Relaxed structures from a DFT study of these cases:
- O in place of one Zr atom 1.1 Å below the Si-terminated ZrSi2(021) surface; axes c < a < b
- O in place of one Zr atom 4.3 Å below the Si-terminated ZrSi2(021) surface; axes c < a < b
- O in place of one Zr atom 4.6 Å below the Si-terminated ZrSi2(021) surface; axes c < a < b

They can include metastable forms, forms that only their symmetry keeps from distorting, and reference structures, such as a clean host or a free molecule. Many lattices were held, and may come from another functional. Learned potentials proposed many of the starting structures, and made any amorphous part.

A slab (1 O, 32 Si and 15 Zr atoms), relaxed in rev-vdW-DF2 with the first 16 atoms held:
48
Lattice="8.4584 0 0 -1.6152 7.2137 0 0 0 25.7" pbc="T T F"
Si 7.926 1.775 5.5
Si 7.119 5.381 5.5
Si 4.59 1.028 5.852
Si 3.782 4.634 5.852
Zr 1.922 0.43 6.544
Zr 1.115 4.037 6.544
Zr 6.049 3.248 6.8
Zr 5.241 6.855 6.8
Si 3.381 2.651 7.493
Si 2.574 6.258 7.493
Si 0.045 1.904 7.844
Si -0.763 5.511 7.844
Si 6.331 1.417 8.789
Si 5.524 5.024 8.789
Si 2.995 0.67 9.141
Si 2.187 4.277 9.141
Zr 0.322 0.067 9.837
Zr -0.485 3.681 9.839
Zr 4.459 2.89 10.144
Zr 3.653 6.502 10.143
Si 1.792 2.295 10.774
Si 0.992 5.898 10.796
Si 6.913 1.554 11.144
Si 6.099 5.139 11.151
Si 4.761 1.068 12.127
Si 3.937 4.681 12.117
Si 1.385 0.309 12.438
Si 0.592 3.921 12.441
Zr 5.561 6.93 13.11
Zr 6.408 3.293 13.185
Zr 2.87 2.546 13.369
Zr 2.051 6.162 13.445
Si 0.269 1.898 14.095
Si -0.59 5.546 14.08
Si 5.289 1.177 14.504
Si 4.473 4.798 14.456
Si 3.024 0.82 15.419
Si 2.197 4.203 15.41
Si 6.615 7.038 15.684
Si 7.362 3.64 15.895
Zr 4.576 2.995 16.419
Zr 3.919 6.509 16.415
Zr 0.468 5.864 16.748
O -0.31 2.479 16.986
Si 6.785 1.524 17.175
Si 6.284 5.243 17.381
Si 3.2 0.939 17.729
Si 2.501 4.308 17.716

A slab (1 O, 32 Si and 15 Zr atoms), relaxed in rev-vdW-DF2 with the first 16 atoms held:
48
Lattice="8.4584 0 0 -1.6152 7.2137 0 0 0 25.7" pbc="T T F"
Si 7.926 1.775 5.5
Si 7.119 5.381 5.5
Si 4.59 1.028 5.852
Si 3.782 4.634 5.852
Zr 1.922 0.43 6.544
Zr 1.115 4.037 6.544
Zr 6.049 3.248 6.8
Zr 5.241 6.855 6.8
Si 3.381 2.651 7.493
Si 2.574 6.258 7.493
Si 0.045 1.904 7.844
Si -0.763 5.511 7.844
Si 6.331 1.417 8.789
Si 5.524 5.024 8.789
Si 2.995 0.67 9.141
Si 2.187 4.277 9.141
Zr 0.323 0.071 9.844
Zr -0.488 3.682 9.835
Zr 3.65 6.5 10.142
Zr 4.458 2.89 10.15
Si 1.791 2.296 10.781
Si 0.987 5.912 10.806
Si 6.911 1.559 11.142
Si 6.09 5.138 11.137
Si 4.781 1.054 12.141
Si 3.929 4.672 12.112
Si 0.601 3.938 12.416
Si 1.381 0.326 12.465
Zr 5.559 6.909 13.078
Zr 6.382 3.33 13.174
Zr 2.878 2.525 13.368
Zr 2.059 6.148 13.457
Si -0.573 5.577 14.032
Si 0.242 2.022 14.175
Si 5.34 1.175 14.528
Si 4.412 4.802 14.46
Si 3.094 0.788 15.436
Si 2.172 4.093 15.409
Si 6.468 6.724 15.654
Si 7.28 3.813 15.83
O 0.04 1.231 15.953
Zr 4.643 3.01 16.425
Zr 3.856 6.533 16.482
Zr 0.528 5.773 16.744
Si 7.002 1.578 16.831
Si 6.301 5.283 17.514
Si 3.291 0.871 17.731
Si 2.528 4.214 17.696

A slab (1 O, 32 Si and 15 Zr atoms), relaxed in rev-vdW-DF2 with the first 16 atoms held:
48
Lattice="8.4584 0 0 -1.6152 7.2137 0 0 0 25.7" pbc="T T F"
Si 7.926 1.775 5.5
Si 7.119 5.381 5.5
Si 4.59 1.028 5.852
Si 3.782 4.634 5.852
Zr 1.922 0.43 6.544
Zr 1.115 4.037 6.544
Zr 6.049 3.248 6.8
Zr 5.241 6.855 6.8
Si 3.381 2.651 7.493
Si 2.574 6.258 7.493
Si 0.045 1.904 7.844
Si -0.763 5.511 7.844
Si 6.331 1.417 8.789
Si 5.524 5.024 8.789
Si 2.995 0.67 9.141
Si 2.187 4.277 9.141
Zr 0.323 0.071 9.835
Zr -0.489 3.681 9.835
Zr 4.455 2.897 10.144
Zr 3.653 6.494 10.138
Si 1.785 2.297 10.782
Si 0.986 5.902 10.805
Si 6.9 1.549 11.139
Si 6.097 5.154 11.147
Si 4.738 1.047 12.101
Si 3.953 4.688 12.14
Si 1.396 0.314 12.438
Si 0.585 3.925 12.438
Zr 6.37 3.321 13.14
Zr 5.569 6.938 13.116
Zr 2.876 2.542 13.356
Zr 2.047 6.131 13.455
Si -0.612 5.55 14.085
Si 0.236 1.956 14.159
Si 5.268 1.173 14.437
Si 4.51 4.814 14.518
Si 3.034 0.795 15.411
Si 2.287 4.157 15.429
Si 6.634 7.117 15.73
Si 7.437 3.626 15.762
Zr 4.73 2.885 16.464
Zr 3.925 6.659 16.494
Zr 0.516 5.783 16.725
Si 7.615 1.693 17.263
Si 6.326 5.234 17.297
O 5.969 1.316 17.589
Si 2.881 1.041 17.691
Si 2.625 4.266 17.707

A slab (1 O, 32 Si and 15 Zr atoms), relaxed in rev-vdW-DF2 with the first 16 atoms held:
48
Lattice="8.4584 0 0 -1.6152 7.2137 0 0 0 25.7" pbc="T T F"
Si 7.926 1.775 5.5
Si 7.119 5.381 5.5
Si 4.59 1.028 5.852
Si 3.782 4.634 5.852
Zr 1.922 0.43 6.544
Zr 1.115 4.037 6.544
Zr 6.049 3.248 6.8
Zr 5.241 6.855 6.8
Si 3.381 2.651 7.493
Si 2.574 6.258 7.493
Si 0.045 1.904 7.844
Si -0.763 5.511 7.844
Si 6.331 1.417 8.789
Si 5.524 5.024 8.789
Si 2.995 0.67 9.141
Si 2.187 4.277 9.141
Zr 0.33 0.079 9.845
Zr -0.495 3.679 9.837
Zr 4.462 2.888 10.134
Zr 3.651 6.5 10.182
Si 0.996 5.918 10.755
Si 1.819 2.307 10.874
Si 6.834 1.517 11.144
Si 6.025 5.148 11.14
Si 4.622 1.161 12.195
Si 3.874 4.517 12.177
Si 1.442 0.26 12.411
Si 0.583 4.007 12.364
Zr 6.426 3.327 13.111
Zr 5.594 6.934 13.153
Zr 2.071 6.133 13.436
Si 0.302 1.988 13.739
Si -0.618 5.541 14.055
Si 5.393 1.238 14.491
Si 4.537 4.732 14.49
O 1.596 2.449 14.812
Si 2.344 4.067 15.182
Si 3.32 0.719 15.429
Si 6.661 7.126 15.809
Si 7.41 3.546 15.856
Zr 4.745 2.938 16.53
Zr 4.003 6.546 16.453
Zr 0.536 5.755 16.571
Zr 1.306 2.086 16.928
Si 7.154 1.543 17.266
Si 6.359 5.201 17.284
Si 2.613 4.344 17.559
Si 3.514 0.685 17.758

A slab (1 O, 32 Si and 15 Zr atoms), relaxed in rev-vdW-DF2 with the first 16 atoms held:
48
Lattice="8.4584 0 0 -1.6152 7.2137 0 0 0 25.7" pbc="T T F"
Si 7.926 1.775 5.5
Si 7.119 5.381 5.5
Si 4.59 1.028 5.852
Si 3.782 4.634 5.852
Zr 1.922 0.43 6.544
Zr 1.115 4.037 6.544
Zr 6.049 3.248 6.8
Zr 5.241 6.855 6.8
Si 3.381 2.651 7.493
Si 2.574 6.258 7.493
Si 0.045 1.904 7.844
Si -0.763 5.511 7.844
Si 6.331 1.417 8.789
Si 5.524 5.024 8.789
Si 2.995 0.67 9.141
Si 2.187 4.277 9.141
Zr 0.325 0.074 9.83
Zr -0.489 3.676 9.853
Zr 4.461 2.897 10.133
Zr 3.651 6.498 10.183
Si 1.001 5.901 10.751
Si 1.82 2.305 10.868
Si 6.829 1.522 11.138
Si 6.028 5.156 11.149
Si 4.61 1.176 12.171
Si 3.882 4.531 12.206
Si 1.42 0.221 12.357
Si 0.622 3.98 12.415
Zr 6.437 3.33 13.114
Zr 5.577 6.963 13.158
Zr 2.066 6.161 13.432
Si 0.317 1.924 13.734
Si -0.614 5.567 14.044
Si 5.274 1.27 14.485
Si 4.643 4.806 14.504
O 1.673 2.065 14.816
Si 3.034 0.925 15.196
Si 2.519 4.377 15.411
Si 7.428 3.607 15.809
Si 6.623 7.176 15.847
Zr 4.74 3.003 16.533
Zr 3.983 6.605 16.461
Zr 0.518 5.838 16.567
Zr 1.27 2.293 16.931
Si 7.14 1.631 17.26
Si 6.367 5.246 17.294
Si 3.407 0.803 17.565
Si 2.666 4.496 17.752

A slab (1 O, 32 Si and 15 Zr atoms), relaxed in rev-vdW-DF2 with the first 16 atoms held:
48
Lattice="8.4584 0 0 -1.6152 7.2137 0 0 0 25.7" pbc="T T F"
Si 7.926 1.775 5.5
Si 7.119 5.381 5.5
Si 4.59 1.028 5.852
Si 3.782 4.634 5.852
Zr 1.922 0.43 6.544
Zr 1.115 4.037 6.544
Zr 6.049 3.248 6.8
Zr 5.241 6.855 6.8
Si 3.381 2.651 7.493
Si 2.574 6.258 7.493
Si 0.045 1.904 7.844
Si -0.763 5.511 7.844
Si 6.331 1.417 8.789
Si 5.524 5.024 8.789
Si 2.995 0.67 9.141
Si 2.187 4.277 9.141
Zr -0.483 3.68 9.815
Zr 0.287 0.057 9.856
Zr 4.465 2.883 10.122
Zr 3.638 6.501 10.151
Si 1.803 2.291 10.791
Si 0.967 5.915 10.767
Si 6.051 5.049 11.132
Si 6.907 1.659 11.204
Si 3.952 4.631 12.136
Si 4.83 1.104 12.192
Si 0.578 3.844 12.398
Si 1.384 0.296 12.457
Zr 5.566 6.942 13.119
Zr 2.878 2.505 13.407
Zr 2.033 6.084 13.356
O 6.484 4.844 13.691
Si 0.133 2.011 14.052
Si -0.537 5.636 14.18
Si 4.839 4.603 14.41
Si 5.571 1.408 14.473
Si 3.336 0.674 15.365
Si 2.477 4.289 15.373
Si 6.663 7.183 15.778
Si 7.468 3.332 16.067
Zr 3.973 6.496 16.332
Zr 4.709 2.88 16.53
Zr 1.358 2.12 16.652
Zr 0.51 5.726 16.66
Si 6.305 5.132 17.151
Si 7.207 1.377 17.478
Si 3.486 0.666 17.716
Si 2.653 4.353 17.708

A slab (1 O, 32 Si and 15 Zr atoms), relaxed in rev-vdW-DF2 with the first 16 atoms held:
48
Lattice="8.4584 0 0 -1.6152 7.2137 0 0 0 25.7" pbc="T T F"
Si 7.926 1.775 5.5
Si 7.119 5.381 5.5
Si 4.59 1.028 5.852
Si 3.782 4.634 5.852
Zr 1.922 0.43 6.544
Zr 1.115 4.037 6.544
Zr 6.049 3.248 6.8
Zr 5.241 6.855 6.8
Si 3.381 2.651 7.493
Si 2.574 6.258 7.493
Si 0.045 1.904 7.844
Si -0.763 5.511 7.844
Si 6.331 1.417 8.789
Si 5.524 5.024 8.789
Si 2.995 0.67 9.141
Si 2.187 4.277 9.141
Zr 0.277 0.055 9.824
Zr -0.483 3.671 9.799
Zr 4.471 2.888 10.13
Zr 3.637 6.508 10.159
Si 1.778 2.29 10.757
Si 0.968 5.913 10.753
Si 6.893 1.626 11.209
Si 6.139 5.02 11.214
Si 3.982 4.627 12.142
Si 4.791 1.146 12.223
Si 1.353 0.295 12.368
Si 0.519 3.958 12.367
Zr 5.496 6.858 13.069
Zr 2.011 6.137 13.349
Zr 2.755 2.563 13.39
Si 0.079 1.883 14.003
Si -0.673 5.627 13.96
O 6.962 2.777 14.327
Si 5.511 1.564 14.475
Si 4.555 4.73 14.498
Si 3.18 0.742 15.325
Si 2.324 4.353 15.362
Si 8.112 0.015 15.72
Si 7.266 3.507 15.965
Zr 3.787 6.631 16.356
Zr 0.316 5.779 16.52
Zr 1.188 2.17 16.647
Zr 4.479 2.986 16.61
Si 6.133 5.234 17.179
Si 7.029 1.538 17.364
Si 3.27 0.706 17.677
Si 2.426 4.46 17.701
